Relaxed structures from a DFT study of the etch step (*N)2SiF2 + CF4(g) → (*N)SiF3 + *N(CF3) (CF4 breaking the Si-N back bond; once the site has reacted with 1 HF) on amorphous Si3N4 with 4.3 F and 4.3 NH per nm²

They can include metastable forms, forms that only their symmetry keeps from distorting, and reference structures, such as a clean host or a free molecule. Many lattices were held, and may come from another functional. Learned potentials proposed many of the starting structures, and made any amorphous part.

A slab (1 C, 10 F, 19 H, 41 N and 31 Si atoms), relaxed in r2SCAN+rVV10 with the first 39 atoms held:
102
Lattice="10.7284 0 0 0.5929 10.8538 0 0 0 25" pbc="T T F"
H 2.188 4.547 6
H 5.754 2.33 6.18
H 10.494 4.261 6.169
H 3.997 7.335 6.398
H 6.981 8.052 6.418
H 3.483 2.948 6.589
H 6.258 10.457 6.727
H 5.228 4.859 6.786
Si 1.007 4.577 6.898
H 1.956 8.568 7.009
H 10.335 1.802 7.179
N 3.734 6.919 7.282
Si 5.192 1.868 7.478
N 3.711 2.662 7.536
N 8.811 6.255 7.483
H 2.967 10.382 7.474
N 5.474 0.144 7.553
H 8.732 0.884 7.606
H 11.187 8.916 7.608
N 0.959 6.191 7.706
Si 7.428 7.49 7.714
N 8.138 0.096 7.828
Si 4.791 5.75 7.882
Si 2.231 7.385 7.867
N 10.335 8.554 8.019
N 1.193 3.546 8.275
Si 10.277 6.88 8.401
N 3.258 10.443 8.433
Si 10.619 2.415 8.501
N 6.178 6.616 8.522
Si 6.697 0.455 8.707
N 6.376 2.136 8.839
Si 2.889 3.427 8.774
Si 9.291 9.658 8.783
Si 8.696 4.95 8.914
N 7.897 8.588 8.904
N 9.094 3.269 8.985
N 3.942 4.813 9.137
N 2.371 7.853 9.543
Si 2.259 0.789 9.641
N 0.539 1.16 9.593
Si 3.496 9.256 9.634
Si 7.465 3.053 9.803
N 9.804 5.966 9.793
N 7.268 4.751 9.86
N 3.068 2.272 10.006
N 4.999 8.632 10.016
Si 6.66 8.91 10.047
Si 6.435 6.204 10.205
N 9.665 10.442 10.303
N 7.119 10.53 10.349
Si 3.938 5.087 10.833
N 3.448 10.554 10.826
Si 10.493 0.294 10.901
Si 1.989 7.072 11.138
N 7.112 7.558 11.056
N 5.025 6.287 11.236
N 2.319 5.323 11.344
N 7.69 2.549 11.425
Si 10.066 5.783 11.456
Si 8.447 10.32 11.52
Si 3.699 2.443 11.6
N 4.69 3.789 11.607
Si 4.705 7.931 11.62
N 0.988 9.804 11.734
N 10.52 4.121 11.807
N 0.399 7.105 11.751
N 4.797 1.257 12.166
N 10.168 1.406 12.162
Si 9.317 2.869 12.195
N 3.055 8.029 12.151
Si 4.504 10.653 12.214
Si 1.442 4.166 12.381
N 8.987 8.87 12.418
Si 6.471 1.771 12.486
H 5.023 4.07 12.525
N 8.751 6.022 12.535
Si 7.957 7.508 12.508
Si 10.686 8.614 12.487
N 5.411 9.223 12.546
N 2.306 2.66 12.636
N 7.392 0.405 12.874
Si 2.201 9.427 12.909
H 10.127 0.953 13.07
H 8.733 5.447 13.368
N 3.225 10.736 13.433
H 5.572 9.085 13.539
F 6.28 2.746 13.732
F 8.924 3.165 13.714
F 1.369 4.825 13.837
F 7.069 7.532 13.841
H 7.991 10.785 13.765
Si 2.226 1.486 13.915
N 0.935 8.808 13.923
F 0.817 1.525 14.634
H 1.063 8.091 14.625
F 3.273 1.91 15.024
F 3.844 8.331 15.431
F 5.308 9.888 15.787
C 4.269 9.241 16.307
F 3.296 10.092 16.568
F 4.644 8.632 17.418

A slab (1 C, 10 F, 19 H, 41 N and 31 Si atoms), relaxed in r2SCAN+rVV10 with the first 39 atoms held:
102
Lattice="10.7284 0 0 0.5929 10.8538 0 0 0 25" pbc="T T F"
H 2.188 4.547 6
H 5.754 2.33 6.18
H 10.494 4.261 6.169
H 3.997 7.335 6.398
H 6.981 8.052 6.418
H 3.483 2.948 6.589
H 6.258 10.457 6.727
H 5.228 4.859 6.786
Si 1.007 4.577 6.898
H 1.956 8.568 7.009
H 10.335 1.802 7.179
N 3.734 6.919 7.282
Si 5.192 1.868 7.478
N 3.711 2.662 7.536
N 8.811 6.255 7.483
H 2.967 10.382 7.474
N 5.474 0.144 7.553
H 8.732 0.884 7.606
H 11.187 8.916 7.608
N 0.959 6.191 7.706
Si 7.428 7.49 7.714
N 8.138 0.096 7.828
Si 4.791 5.75 7.882
Si 2.231 7.385 7.867
N 10.335 8.554 8.019
N 1.193 3.546 8.275
Si 10.277 6.88 8.401
N 3.258 10.443 8.433
Si 10.619 2.415 8.501
N 6.178 6.616 8.522
Si 6.697 0.455 8.707
N 6.376 2.136 8.839
Si 2.889 3.427 8.774
Si 9.291 9.658 8.783
Si 8.696 4.95 8.914
N 7.897 8.588 8.904
N 9.094 3.269 8.985
N 3.942 4.813 9.137
N 2.371 7.853 9.543
N 0.529 1.142 9.592
Si 3.489 9.259 9.644
Si 2.247 0.789 9.664
Si 7.471 3.046 9.801
N 9.791 5.969 9.78
N 7.272 4.741 9.859
N 4.993 8.632 9.995
N 3.013 2.296 10.064
Si 6.66 8.908 10.053
Si 6.449 6.194 10.196
N 9.676 10.429 10.319
N 7.123 10.532 10.345
Si 3.954 5.082 10.822
Si 10.503 0.278 10.928
N 3.412 10.554 10.882
N 7.136 7.54 11.033
Si 1.973 7.064 11.084
N 5.045 6.274 11.224
N 2.314 5.344 11.259
N 7.705 2.519 11.415
Si 10.032 5.791 11.434
Si 8.444 10.317 11.528
N 4.736 3.78 11.569
Si 4.707 7.908 11.591
Si 3.685 2.472 11.654
N 10.497 4.121 11.741
N 11.11 7.106 11.694
N 0.994 9.791 11.781
N 3.058 7.958 12.111
N 4.764 1.253 12.192
N 10.2 1.409 12.18
Si 9.323 2.856 12.186
Si 4.517 10.62 12.243
Si 1.399 4.285 12.298
N 8.972 8.865 12.428
Si 6.459 1.763 12.481
H 5.101 4.094 12.466
N 8.746 6.021 12.539
Si 7.942 7.501 12.506
Si 10.663 8.586 12.487
N 5.479 9.192 12.468
N 2.394 2.937 12.768
N 7.371 0.396 12.877
Si 2.196 9.275 12.911
H 10.375 1.035 13.107
H 8.742 5.445 13.372
H 5.699 9.045 13.449
N 3.334 10.416 13.56
F 6.293 2.773 13.7
F 8.948 3.187 13.701
F 1.209 5.043 13.71
F 7.047 7.512 13.832
H 7.977 10.788 13.775
N 0.921 8.681 13.918
Si 2.761 3.048 14.442
H 1.039 7.924 14.579
F 3.475 4.405 14.815
F 3.811 1.963 14.858
C 3.742 10.116 14.867
F 3.618 8.775 15.144
F 5.051 10.397 15.083
F 1.482 2.848 15.327
F 3.028 10.743 15.806

A slab (1 C, 10 F, 19 H, 41 N and 31 Si atoms), relaxed in r2SCAN+rVV10 with the first 39 atoms held:
102
Lattice="10.7284 0 0 0.5929 10.8538 0 0 0 25" pbc="T T F"
H 2.188 4.547 6
H 5.754 2.33 6.18
H 10.494 4.261 6.169
H 3.997 7.335 6.398
H 6.981 8.052 6.418
H 3.483 2.948 6.589
H 6.258 10.457 6.727
H 5.228 4.859 6.786
Si 1.007 4.577 6.898
H 1.956 8.568 7.009
H 10.335 1.802 7.179
N 3.734 6.919 7.282
Si 5.192 1.868 7.478
N 3.711 2.662 7.536
N 8.811 6.255 7.483
H 2.967 10.382 7.474
N 5.474 0.144 7.553
H 8.732 0.884 7.606
H 11.187 8.916 7.608
N 0.959 6.191 7.706
Si 7.428 7.49 7.714
N 8.138 0.096 7.828
Si 4.791 5.75 7.882
Si 2.231 7.385 7.867
N 10.335 8.554 8.019
N 1.193 3.546 8.275
Si 10.277 6.88 8.401
N 3.258 10.443 8.433
Si 10.619 2.415 8.501
N 6.178 6.616 8.522
Si 6.697 0.455 8.707
N 6.376 2.136 8.839
Si 2.889 3.427 8.774
Si 9.291 9.658 8.783
Si 8.696 4.95 8.914
N 7.897 8.588 8.904
N 9.094 3.269 8.985
N 3.942 4.813 9.137
N 2.371 7.853 9.543
Si 2.258 0.789 9.641
N 0.539 1.159 9.592
Si 3.496 9.256 9.634
Si 7.464 3.054 9.803
N 9.804 5.966 9.793
N 7.267 4.751 9.858
N 3.069 2.271 10.005
N 4.999 8.635 10.018
Si 6.661 8.91 10.048
Si 6.435 6.204 10.205
N 9.666 10.44 10.304
N 7.12 10.53 10.348
Si 3.938 5.088 10.834
N 3.445 10.554 10.827
Si 10.493 0.292 10.9
Si 1.989 7.072 11.138
N 7.114 7.557 11.055
N 5.024 6.289 11.231
N 2.319 5.322 11.344
N 7.69 2.549 11.423
Si 10.066 5.782 11.455
Si 8.447 10.318 11.52
Si 3.7 2.443 11.599
N 4.69 3.79 11.607
Si 4.704 7.932 11.621
N 0.989 9.803 11.733
N 10.519 4.118 11.802
N 0.399 7.104 11.751
N 4.797 1.257 12.164
N 10.167 1.404 12.161
Si 9.316 2.867 12.192
N 3.054 8.029 12.153
Si 4.504 10.653 12.214
Si 1.441 4.162 12.378
N 8.987 8.869 12.42
Si 6.471 1.771 12.485
H 5.019 4.071 12.527
N 8.751 6.019 12.534
Si 7.957 7.506 12.507
Si 10.686 8.613 12.487
N 5.412 9.223 12.548
N 2.307 2.659 12.634
N 7.39 0.404 12.871
Si 2.201 9.429 12.912
H 10.132 0.954 13.071
H 8.735 5.447 13.369
N 3.228 10.736 13.437
H 5.554 9.083 13.543
F 6.28 2.746 13.73
F 8.924 3.162 13.712
F 1.358 4.817 13.835
F 7.066 7.521 13.839
H 8.014 10.797 13.769
Si 2.229 1.488 13.916
N 0.934 8.81 13.923
F 4.342 5.843 14.318
F 0.818 1.53 14.632
H 1.054 8.104 14.638
F 3.274 1.923 15.022
F 4.385 7.831 15.181
C 4.071 6.555 15.404
F 2.78 6.474 15.68
F 4.778 6.102 16.42

A slab (1 C, 10 F, 19 H, 41 N and 31 Si atoms), relaxed in r2SCAN+rVV10 with the first 39 atoms held:
102
Lattice="10.7284 0 0 0.5929 10.8538 0 0 0 25" pbc="T T F"
H 2.188 4.547 6
H 5.754 2.33 6.18
H 10.494 4.261 6.169
H 3.997 7.335 6.398
H 6.981 8.052 6.418
H 3.483 2.948 6.589
H 6.258 10.457 6.727
H 5.228 4.859 6.786
Si 1.007 4.577 6.898
H 1.956 8.568 7.009
H 10.335 1.802 7.179
N 3.734 6.919 7.282
Si 5.192 1.868 7.478
N 3.711 2.662 7.536
N 8.811 6.255 7.483
H 2.967 10.382 7.474
N 5.474 0.144 7.553
H 8.732 0.884 7.606
H 11.187 8.916 7.608
N 0.959 6.191 7.706
Si 7.428 7.49 7.714
N 8.138 0.096 7.828
Si 4.791 5.75 7.882
Si 2.231 7.385 7.867
N 10.335 8.554 8.019
N 1.193 3.546 8.275
Si 10.277 6.88 8.401
N 3.258 10.443 8.433
Si 10.619 2.415 8.501
N 6.178 6.616 8.522
Si 6.697 0.455 8.707
N 6.376 2.136 8.839
Si 2.889 3.427 8.774
Si 9.291 9.658 8.783
Si 8.696 4.95 8.914
N 7.897 8.588 8.904
N 9.094 3.269 8.985
N 3.942 4.813 9.137
N 2.371 7.853 9.543
Si 2.259 0.789 9.641
N 0.539 1.16 9.592
Si 3.497 9.256 9.633
Si 7.464 3.053 9.803
N 9.804 5.966 9.793
N 7.268 4.751 9.858
N 3.068 2.271 10.006
N 4.999 8.631 10.012
Si 6.66 8.91 10.048
Si 6.436 6.204 10.205
N 9.666 10.441 10.303
N 7.12 10.53 10.348
Si 3.938 5.088 10.833
N 3.447 10.553 10.826
Si 10.493 0.293 10.901
Si 1.989 7.072 11.137
N 7.115 7.557 11.054
N 5.025 6.288 11.235
N 2.319 5.322 11.342
N 7.69 2.549 11.425
Si 10.065 5.783 11.456
Si 8.447 10.319 11.52
Si 3.699 2.443 11.599
N 4.69 3.79 11.606
Si 4.704 7.931 11.618
N 0.399 7.105 11.75
N 0.989 9.804 11.733
N 10.52 4.12 11.806
N 4.797 1.258 12.165
N 10.167 1.404 12.162
Si 9.316 2.868 12.195
N 3.056 8.03 12.151
Si 4.506 10.653 12.213
Si 1.442 4.165 12.38
N 8.989 8.87 12.418
Si 6.471 1.771 12.486
H 5.021 4.07 12.526
N 8.751 6.021 12.535
Si 7.958 7.508 12.507
Si 10.688 8.613 12.487
N 5.415 9.224 12.536
N 2.307 2.66 12.635
N 7.389 0.402 12.871
Si 2.203 9.428 12.91
H 10.132 0.954 13.071
H 8.739 5.451 13.372
N 3.229 10.735 13.435
H 5.595 9.089 13.524
F 6.281 2.744 13.733
F 8.924 3.16 13.715
F 1.369 4.826 13.836
F 7.068 7.535 13.839
H 8.013 10.796 13.769
Si 2.231 1.487 13.915
N 0.937 8.809 13.923
F 0.823 1.528 14.636
H 1.061 8.097 14.63
F 3.281 1.914 15.02
F 4.197 8.424 15.478
F 5.583 10.086 15.593
C 4.665 9.391 16.265
F 3.678 10.185 16.626
F 5.225 8.851 17.332

A slab (1 C, 10 F, 19 H, 41 N and 31 Si atoms), relaxed in r2SCAN+rVV10 with the first 39 atoms held:
102
Lattice="10.7284 0 0 0.5929 10.8538 0 0 0 25" pbc="T T F"
H 2.188 4.547 6
H 5.754 2.33 6.18
H 10.494 4.261 6.169
H 3.997 7.335 6.398
H 6.981 8.052 6.418
H 3.483 2.948 6.589
H 6.258 10.457 6.727
H 5.228 4.859 6.786
Si 1.007 4.577 6.898
H 1.956 8.568 7.009
H 10.335 1.802 7.179
N 3.734 6.919 7.282
Si 5.192 1.868 7.478
N 3.711 2.662 7.536
N 8.811 6.255 7.483
H 2.967 10.382 7.474
N 5.474 0.144 7.553
H 8.732 0.884 7.606
H 11.187 8.916 7.608
N 0.959 6.191 7.706
Si 7.428 7.49 7.714
N 8.138 0.096 7.828
Si 4.791 5.75 7.882
Si 2.231 7.385 7.867
N 10.335 8.554 8.019
N 1.193 3.546 8.275
Si 10.277 6.88 8.401
N 3.258 10.443 8.433
Si 10.619 2.415 8.501
N 6.178 6.616 8.522
Si 6.697 0.455 8.707
N 6.376 2.136 8.839
Si 2.889 3.427 8.774
Si 9.291 9.658 8.783
Si 8.696 4.95 8.914
N 7.897 8.588 8.904
N 9.094 3.269 8.985
N 3.942 4.813 9.137
N 2.371 7.853 9.543
Si 2.259 0.789 9.641
N 0.54 1.16 9.592
Si 3.496 9.256 9.635
Si 7.464 3.053 9.803
N 9.804 5.965 9.792
N 7.268 4.751 9.859
N 3.069 2.271 10.005
N 4.999 8.635 10.021
Si 6.661 8.91 10.047
Si 6.435 6.204 10.206
N 9.666 10.442 10.302
N 7.119 10.53 10.349
Si 3.938 5.087 10.833
N 3.445 10.554 10.828
Si 10.493 0.294 10.9
Si 1.989 7.071 11.137
N 7.111 7.558 11.056
N 5.024 6.288 11.235
N 2.319 5.322 11.343
N 7.69 2.548 11.424
Si 10.066 5.781 11.455
Si 8.448 10.32 11.519
Si 3.7 2.443 11.6
N 4.691 3.789 11.605
Si 4.705 7.932 11.623
N 0.399 7.104 11.747
N 0.986 9.804 11.732
N 10.521 4.119 11.805
N 4.796 1.255 12.167
N 10.168 1.405 12.161
Si 9.317 2.868 12.194
N 3.054 8.029 12.151
Si 4.5 10.653 12.218
Si 1.442 4.165 12.381
N 8.987 8.87 12.416
Si 6.471 1.77 12.486
H 5.024 4.069 12.524
N 8.751 6.02 12.532
Si 7.958 7.507 12.506
Si 10.685 8.611 12.482
N 2.309 2.661 12.635
N 5.405 9.222 12.558
N 7.394 0.405 12.873
Si 2.198 9.427 12.909
H 10.119 0.95 13.068
H 8.74 5.452 13.371
N 3.22 10.736 13.437
H 5.54 9.082 13.555
F 6.279 2.746 13.73
F 8.925 3.161 13.713
F 1.368 4.828 13.835
F 7.071 7.528 13.838
H 7.989 10.783 13.763
Si 2.224 1.489 13.917
N 0.934 8.798 13.918
F 0.81 1.551 14.624
H 1.061 8.071 14.611
F 3.272 1.912 15.025
F 10.402 10.676 16.264
F 1.795 10.311 16.548
F 11.085 8.764 17.019
C 0.579 10.075 17.018
F 11.222 10.531 18.259

A slab (1 C, 10 F, 19 H, 41 N and 31 Si atoms), relaxed in r2SCAN+rVV10 with the first 39 atoms held:
102
Lattice="10.7284 0 0 0.5929 10.8538 0 0 0 25" pbc="T T F"
H 2.188 4.547 6
H 5.754 2.33 6.18
H 10.494 4.261 6.169
H 3.997 7.335 6.398
H 6.981 8.052 6.418
H 3.483 2.948 6.589
H 6.258 10.457 6.727
H 5.228 4.859 6.786
Si 1.007 4.577 6.898
H 1.956 8.568 7.009
H 10.335 1.802 7.179
N 3.734 6.919 7.282
Si 5.192 1.868 7.478
N 3.711 2.662 7.536
N 8.811 6.255 7.483
H 2.967 10.382 7.474
N 5.474 0.144 7.553
H 8.732 0.884 7.606
H 11.187 8.916 7.608
N 0.959 6.191 7.706
Si 7.428 7.49 7.714
N 8.138 0.096 7.828
Si 4.791 5.75 7.882
Si 2.231 7.385 7.867
N 10.335 8.554 8.019
N 1.193 3.546 8.275
Si 10.277 6.88 8.401
N 3.258 10.443 8.433
Si 10.619 2.415 8.501
N 6.178 6.616 8.522
Si 6.697 0.455 8.707
N 6.376 2.136 8.839
Si 2.889 3.427 8.774
Si 9.291 9.658 8.783
Si 8.696 4.95 8.914
N 7.897 8.588 8.904
N 9.094 3.269 8.985
N 3.942 4.813 9.137
N 2.371 7.853 9.543
Si 2.258 0.789 9.641
N 0.539 1.159 9.592
Si 3.496 9.256 9.635
Si 7.464 3.054 9.803
N 9.804 5.966 9.792
N 7.268 4.751 9.858
N 3.068 2.271 10.005
N 4.999 8.636 10.019
Si 6.661 8.91 10.048
Si 6.435 6.204 10.205
N 9.666 10.439 10.304
N 7.12 10.53 10.349
Si 3.938 5.088 10.834
N 3.444 10.554 10.828
Si 10.493 0.293 10.902
Si 1.989 7.072 11.138
N 7.114 7.557 11.055
N 5.024 6.289 11.231
N 2.319 5.322 11.344
N 7.69 2.549 11.424
Si 10.066 5.782 11.455
Si 8.447 10.318 11.521
Si 3.7 2.443 11.599
N 4.691 3.79 11.606
Si 4.704 7.932 11.622
N 0.398 7.105 11.749
N 0.987 9.804 11.738
N 10.519 4.119 11.802
N 4.797 1.257 12.165
N 10.167 1.405 12.162
Si 9.316 2.868 12.193
N 3.054 8.029 12.152
Si 4.503 10.653 12.216
Si 1.44 4.163 12.378
N 8.986 8.869 12.422
Si 6.471 1.771 12.485
H 5.021 4.071 12.525
N 8.751 6.019 12.534
Si 7.956 7.505 12.508
Si 10.686 8.612 12.489
N 2.307 2.66 12.634
N 5.411 9.223 12.551
N 7.392 0.405 12.873
Si 2.201 9.428 12.914
H 10.13 0.954 13.07
H 8.736 5.444 13.367
N 3.227 10.736 13.438
H 5.548 9.081 13.547
F 6.279 2.747 13.73
F 8.924 3.165 13.712
F 1.357 4.82 13.834
F 7.065 7.519 13.84
H 8.006 10.792 13.768
Si 2.228 1.488 13.916
N 0.936 8.803 13.925
F 4.289 5.766 14.277
F 0.818 1.53 14.632
H 1.06 8.089 14.631
F 3.275 1.925 15.021
F 4.364 7.737 15.176
C 4.101 6.45 15.401
F 2.845 6.33 15.791
F 4.911 5.994 16.336

A slab (1 C, 10 F, 19 H, 41 N and 31 Si atoms), relaxed in r2SCAN+rVV10 with the first 39 atoms held:
102
Lattice="10.7284 0 0 0.5929 10.8538 0 0 0 25" pbc="T T F"
H 2.188 4.547 6
H 5.754 2.33 6.18
H 10.494 4.261 6.169
H 3.997 7.335 6.398
H 6.981 8.052 6.418
H 3.483 2.948 6.589
H 6.258 10.457 6.727
H 5.228 4.859 6.786
Si 1.007 4.577 6.898
H 1.956 8.568 7.009
H 10.335 1.802 7.179
N 3.734 6.919 7.282
Si 5.192 1.868 7.478
N 3.711 2.662 7.536
N 8.811 6.255 7.483
H 2.967 10.382 7.474
N 5.474 0.144 7.553
H 8.732 0.884 7.606
H 11.187 8.916 7.608
N 0.959 6.191 7.706
Si 7.428 7.49 7.714
N 8.138 0.096 7.828
Si 4.791 5.75 7.882
Si 2.231 7.385 7.867
N 10.335 8.554 8.019
N 1.193 3.546 8.275
Si 10.277 6.88 8.401
N 3.258 10.443 8.433
Si 10.619 2.415 8.501
N 6.178 6.616 8.522
Si 6.697 0.455 8.707
N 6.376 2.136 8.839
Si 2.889 3.427 8.774
Si 9.291 9.658 8.783
Si 8.696 4.95 8.914
N 7.897 8.588 8.904
N 9.094 3.269 8.985
N 3.942 4.813 9.137
N 2.371 7.853 9.543
N 0.529 1.142 9.592
Si 3.489 9.259 9.644
Si 2.246 0.789 9.664
Si 7.471 3.046 9.801
N 9.791 5.97 9.779
N 7.272 4.741 9.858
N 4.993 8.631 9.994
N 3.013 2.295 10.063
Si 6.66 8.908 10.054
Si 6.449 6.194 10.196
N 9.676 10.43 10.319
N 7.124 10.532 10.345
Si 3.954 5.081 10.821
Si 10.503 0.277 10.927
N 3.412 10.553 10.882
N 7.137 7.539 11.032
Si 1.974 7.064 11.084
N 5.045 6.273 11.225
N 2.314 5.343 11.259
N 7.706 2.518 11.414
Si 10.033 5.791 11.433
Si 8.445 10.317 11.528
N 4.736 3.779 11.568
Si 4.707 7.907 11.59
Si 3.685 2.471 11.653
N 10.497 4.12 11.737
N 11.11 7.105 11.693
N 0.995 9.79 11.78
N 3.058 7.957 12.11
N 4.764 1.252 12.19
N 10.199 1.407 12.179
Si 9.323 2.856 12.184
Si 4.518 10.619 12.243
Si 1.399 4.283 12.296
N 8.972 8.864 12.427
Si 6.46 1.763 12.48
H 5.1 4.092 12.466
N 8.747 6.02 12.539
Si 7.942 7.5 12.505
Si 10.664 8.585 12.486
N 5.48 9.191 12.467
N 2.394 2.935 12.766
N 7.369 0.395 12.877
Si 2.196 9.275 12.91
H 10.386 1.04 13.105
H 8.746 5.446 13.373
H 5.704 9.045 13.446
N 3.336 10.415 13.561
F 6.293 2.775 13.697
F 8.951 3.188 13.7
F 1.202 5.039 13.709
F 7.048 7.512 13.832
H 7.979 10.792 13.777
N 0.92 8.682 13.917
Si 2.752 3.035 14.442
H 1.037 7.931 14.584
F 3.446 4.396 14.835
F 3.816 1.96 14.85
C 3.744 10.11 14.867
F 3.615 8.77 15.144
F 5.055 10.385 15.08
F 1.471 2.812 15.317
F 3.037 10.741 15.808

A slab (1 C, 10 F, 19 H, 41 N and 31 Si atoms), relaxed in r2SCAN+rVV10 with the first 39 atoms held:
102
Lattice="10.7284 0 0 0.5929 10.8538 0 0 0 25" pbc="T T F"
H 2.188 4.547 6
H 5.754 2.33 6.18
H 10.494 4.261 6.169
H 3.997 7.335 6.398
H 6.981 8.052 6.418
H 3.483 2.948 6.589
H 6.258 10.457 6.727
H 5.228 4.859 6.786
Si 1.007 4.577 6.898
H 1.956 8.568 7.009
H 10.335 1.802 7.179
N 3.734 6.919 7.282
Si 5.192 1.868 7.478
N 3.711 2.662 7.536
N 8.811 6.255 7.483
H 2.967 10.382 7.474
N 5.474 0.144 7.553
H 8.732 0.884 7.606
H 11.187 8.916 7.608
N 0.959 6.191 7.706
Si 7.428 7.49 7.714
N 8.138 0.096 7.828
Si 4.791 5.75 7.882
Si 2.231 7.385 7.867
N 10.335 8.554 8.019
N 1.193 3.546 8.275
Si 10.277 6.88 8.401
N 3.258 10.443 8.433
Si 10.619 2.415 8.501
N 6.178 6.616 8.522
Si 6.697 0.455 8.707
N 6.376 2.136 8.839
Si 2.889 3.427 8.774
Si 9.291 9.658 8.783
Si 8.696 4.95 8.914
N 7.897 8.588 8.904
N 9.094 3.269 8.985
N 3.942 4.813 9.137
N 2.371 7.853 9.543
N 0.527 1.139 9.587
Si 3.491 9.258 9.641
Si 2.243 0.788 9.662
Si 7.471 3.046 9.802
N 9.791 5.968 9.78
N 7.272 4.742 9.859
N 4.995 8.631 9.996
N 2.998 2.303 10.075
Si 6.661 8.911 10.054
Si 6.451 6.196 10.197
N 9.677 10.428 10.318
N 7.128 10.533 10.345
Si 3.957 5.08 10.823
Si 10.504 0.275 10.926
N 3.413 10.552 10.868
N 7.134 7.544 11.037
Si 1.978 7.064 11.085
N 5.048 6.273 11.226
N 2.32 5.342 11.264
N 7.706 2.517 11.415
Si 10.034 5.792 11.434
Si 8.449 10.313 11.529
Si 3.701 2.469 11.649
N 4.743 3.78 11.571
Si 4.712 7.908 11.593
N 10.502 4.121 11.748
N 11.112 7.108 11.688
N 0.996 9.79 11.781
N 3.063 7.958 12.112
N 4.765 1.24 12.176
N 10.198 1.406 12.177
Si 9.325 2.855 12.187
Si 4.492 10.619 12.247
Si 1.395 4.314 12.327
N 8.979 8.863 12.43
Si 6.459 1.753 12.477
H 5.095 4.089 12.475
N 8.747 6.02 12.538
Si 7.947 7.502 12.507
Si 10.672 8.585 12.488
N 5.472 9.199 12.473
N 2.401 2.936 12.785
N 7.368 0.388 12.877
Si 2.205 9.282 12.909
H 10.432 1.058 13.1
H 8.747 5.446 13.372
H 5.71 9.056 13.45
N 3.317 10.421 13.556
F 6.285 2.753 13.704
F 8.949 3.184 13.703
F 1.19 5.126 13.691
F 7.05 7.516 13.833
H 7.99 10.794 13.782
N 0.934 8.677 13.92
C 2.742 2.994 14.162
F 3.595 2.019 14.534
F 3.389 4.142 14.506
H 1.057 7.907 14.566
F 1.664 2.889 14.95
Si 3.717 10.267 15.191
F 5.253 10.588 15.388
F 3.524 8.767 15.651
F 2.275 0.282 16.177

A slab (1 C, 10 F, 19 H, 41 N and 31 Si atoms), relaxed in r2SCAN+rVV10 with the first 39 atoms held:
102
Lattice="10.7284 0 0 0.5929 10.8538 0 0 0 25" pbc="T T F"
H 2.188 4.547 6
H 5.754 2.33 6.18
H 10.494 4.26 6.169
H 3.997 7.335 6.398
H 6.981 8.052 6.418
H 3.483 2.948 6.589
H 6.258 10.457 6.727
H 5.228 4.858 6.786
Si 1.007 4.578 6.898
H 1.956 8.568 7.009
H 10.335 1.802 7.178
N 3.734 6.919 7.282
Si 5.192 1.868 7.478
N 3.711 2.662 7.536
N 8.811 6.255 7.483
H 2.967 10.382 7.474
N 5.474 0.144 7.553
H 8.732 0.884 7.606
H 11.187 8.916 7.608
N 0.959 6.191 7.706
Si 7.428 7.49 7.714
N 8.138 0.096 7.828
Si 4.791 5.75 7.882
Si 2.231 7.385 7.867
N 10.335 8.554 8.019
N 1.193 3.546 8.276
Si 10.277 6.88 8.401
N 3.258 10.443 8.433
Si 10.619 2.415 8.501
N 6.178 6.616 8.522
Si 6.696 0.455 8.708
N 6.376 2.136 8.84
Si 2.89 3.427 8.774
Si 9.291 9.658 8.783
Si 8.696 4.95 8.914
N 7.897 8.588 8.904
N 9.094 3.269 8.985
N 3.942 4.813 9.137
N 2.371 7.853 9.543
N 0.529 1.143 9.594
Si 3.489 9.259 9.644
Si 2.247 0.789 9.664
Si 7.47 3.046 9.802
N 9.79 5.97 9.779
N 7.272 4.741 9.859
N 4.993 8.632 9.994
N 3.015 2.295 10.063
Si 6.66 8.908 10.054
Si 6.449 6.194 10.196
N 9.677 10.43 10.319
N 7.124 10.532 10.345
Si 3.954 5.081 10.821
Si 10.504 0.279 10.929
N 3.412 10.553 10.882
N 7.136 7.539 11.032
Si 1.973 7.064 11.083
N 5.045 6.273 11.225
N 2.314 5.343 11.257
N 7.705 2.518 11.415
Si 10.032 5.791 11.433
Si 8.445 10.319 11.527
N 4.735 3.779 11.569
Si 4.707 7.907 11.59
Si 3.685 2.471 11.653
N 10.496 4.119 11.735
N 11.11 7.105 11.692
N 0.993 9.791 11.782
N 3.058 7.957 12.11
N 4.763 1.251 12.193
N 10.204 1.41 12.181
Si 9.323 2.856 12.185
Si 4.517 10.618 12.243
Si 1.398 4.283 12.294
N 8.971 8.865 12.426
Si 6.459 1.763 12.481
H 5.098 4.093 12.467
N 8.748 6.021 12.539
Si 7.942 7.501 12.505
Si 10.663 8.585 12.486
N 5.481 9.191 12.466
N 2.392 2.934 12.763
N 7.376 0.4 12.879
Si 2.195 9.273 12.911
H 10.336 1.017 13.107
H 8.743 5.445 13.372
H 5.701 9.042 13.446
N 3.337 10.411 13.562
F 6.29 2.775 13.699
F 8.948 3.189 13.699
F 1.202 5.04 13.706
F 7.049 7.513 13.832
H 7.949 10.774 13.768
N 0.92 8.679 13.917
Si 2.744 3.033 14.441
H 1.037 7.923 14.58
F 3.444 4.391 14.832
F 3.799 1.952 14.857
C 3.752 10.099 14.864
F 3.637 8.755 15.129
F 5.06 10.385 15.077
F 1.458 2.818 15.312
F 3.041 10.713 15.813
